Relaxed structures from a DFT study of SiF adsorbed on Rh(111)

They can include metastable forms and reference structures, such as a clean host or a free molecule. Learned potentials proposed many of the starting structures, and made any amorphous part.

A slab (FRh64Si), relaxed in rev-vdW-DF2 with the first 32 atoms held:
66
Lattice="10.7803 0 0 -5.3901 9.336 0 0 0 22.5" pbc="T T F"
Rh 0 1.556 6
Rh 2.695 1.556 6
Rh 5.39 1.556 6
Rh 8.085 1.556 6
Rh -1.347 3.89 6
Rh 1.347 3.89 6
Rh 4.043 3.89 6
Rh 6.738 3.89 6
Rh -2.695 6.224 6
Rh 0 6.224 6
Rh 2.695 6.224 6
Rh 5.39 6.224 6
Rh -4.043 8.558 6
Rh -1.348 8.558 6
Rh 1.348 8.558 6
Rh 4.043 8.558 6
Rh 1.347 0.778 8.2
Rh 4.043 0.778 8.2
Rh 6.738 0.778 8.2
Rh 9.433 0.778 8.2
Rh 0 3.112 8.2
Rh 2.695 3.112 8.2
Rh 5.39 3.112 8.2
Rh 8.085 3.112 8.2
Rh -1.347 5.446 8.2
Rh 1.347 5.446 8.2
Rh 4.043 5.446 8.2
Rh 6.738 5.446 8.2
Rh -2.695 7.78 8.2
Rh 0 7.78 8.2
Rh 2.695 7.78 8.2
Rh 5.39 7.78 8.2
Rh 2.687 0.005 10.365
Rh 5.386 0.005 10.365
Rh 8.088 0.008 10.37
Rh 10.768 0.007 10.365
Rh 1.335 2.341 10.366
Rh 4.036 2.337 10.37
Rh 6.74 2.341 10.366
Rh 9.425 2.338 10.385
Rh -0.006 4.661 10.37
Rh 2.683 4.668 10.37
Rh 5.39 4.668 10.371
Rh 8.08 4.662 10.366
Rh -1.353 7.003 10.366
Rh 1.34 7.006 10.368
Rh 4.036 7.012 10.37
Rh 6.731 7.006 10.37
Rh 2.697 1.564 12.537
Rh 5.37 1.559 12.536
Rh 1.356 3.906 12.537
Rh 4.029 3.895 12.534
Rh 6.703 3.91 12.536
Rh -2.708 6.24 12.536
Rh -0.007 6.239 12.537
Rh 2.688 6.228 12.531
Rh 5.379 6.233 12.534
Rh 4.033 8.542 12.538
Rh -4.048 8.553 12.537
Rh -1.356 8.563 12.527
Rh 1.331 8.556 12.537
Rh 0.067 1.517 12.597
Rh 8.003 1.524 12.597
Rh -1.361 3.977 12.597
Si 9.428 2.336 14.198
F 9.428 2.332 15.797

A slab (FRh64Si), relaxed in rev-vdW-DF2 with the first 32 atoms held:
66
Lattice="10.7803 0 0 -5.3901 9.336 0 0 0 22.5" pbc="T T F"
Rh 0 1.556 6
Rh 2.695 1.556 6
Rh 5.39 1.556 6
Rh 8.085 1.556 6
Rh -1.347 3.89 6
Rh 1.347 3.89 6
Rh 4.043 3.89 6
Rh 6.738 3.89 6
Rh -2.695 6.224 6
Rh 0 6.224 6
Rh 2.695 6.224 6
Rh 5.39 6.224 6
Rh -4.043 8.558 6
Rh -1.348 8.558 6
Rh 1.348 8.558 6
Rh 4.043 8.558 6
Rh 1.347 0.778 8.2
Rh 4.043 0.778 8.2
Rh 6.738 0.778 8.2
Rh 9.433 0.778 8.2
Rh 0 3.112 8.2
Rh 2.695 3.112 8.2
Rh 5.39 3.112 8.2
Rh 8.085 3.112 8.2
Rh -1.347 5.446 8.2
Rh 1.347 5.446 8.2
Rh 4.043 5.446 8.2
Rh 6.738 5.446 8.2
Rh -2.695 7.78 8.2
Rh 0 7.78 8.2
Rh 2.695 7.78 8.2
Rh 5.39 7.78 8.2
Rh 2.693 0.009 10.37
Rh 5.385 0 10.354
Rh 8.075 0.008 10.369
Rh 10.774 0.004 10.362
Rh 1.35 2.337 10.368
Rh 4.045 2.342 10.381
Rh 6.726 2.341 10.377
Rh 9.421 2.338 10.369
Rh -2.697 4.673 10.354
Rh -0.005 4.671 10.37
Rh 2.686 4.674 10.352
Rh 5.385 4.662 10.38
Rh -1.353 7.005 10.369
Rh 1.342 7.005 10.37
Rh 4.041 6.999 10.368
Rh 6.729 6.999 10.37
Rh 8.097 1.549 12.548
Rh -0.007 1.561 12.528
Rh 2.665 1.551 12.547
Rh -1.353 3.897 12.531
Rh 1.333 3.895 12.53
Rh -2.701 6.231 12.529
Rh -0.01 6.23 12.533
Rh 2.684 6.234 12.53
Rh 5.379 6.252 12.547
Rh -4.051 8.563 12.528
Rh -1.356 8.56 12.529
Rh 1.339 8.56 12.531
Rh 4.035 8.562 12.528
Rh 5.386 1.505 12.609
Rh 3.978 3.928 12.615
Rh 6.78 3.919 12.609
Si 5.376 3.12 14.242
F 5.375 3.123 15.839
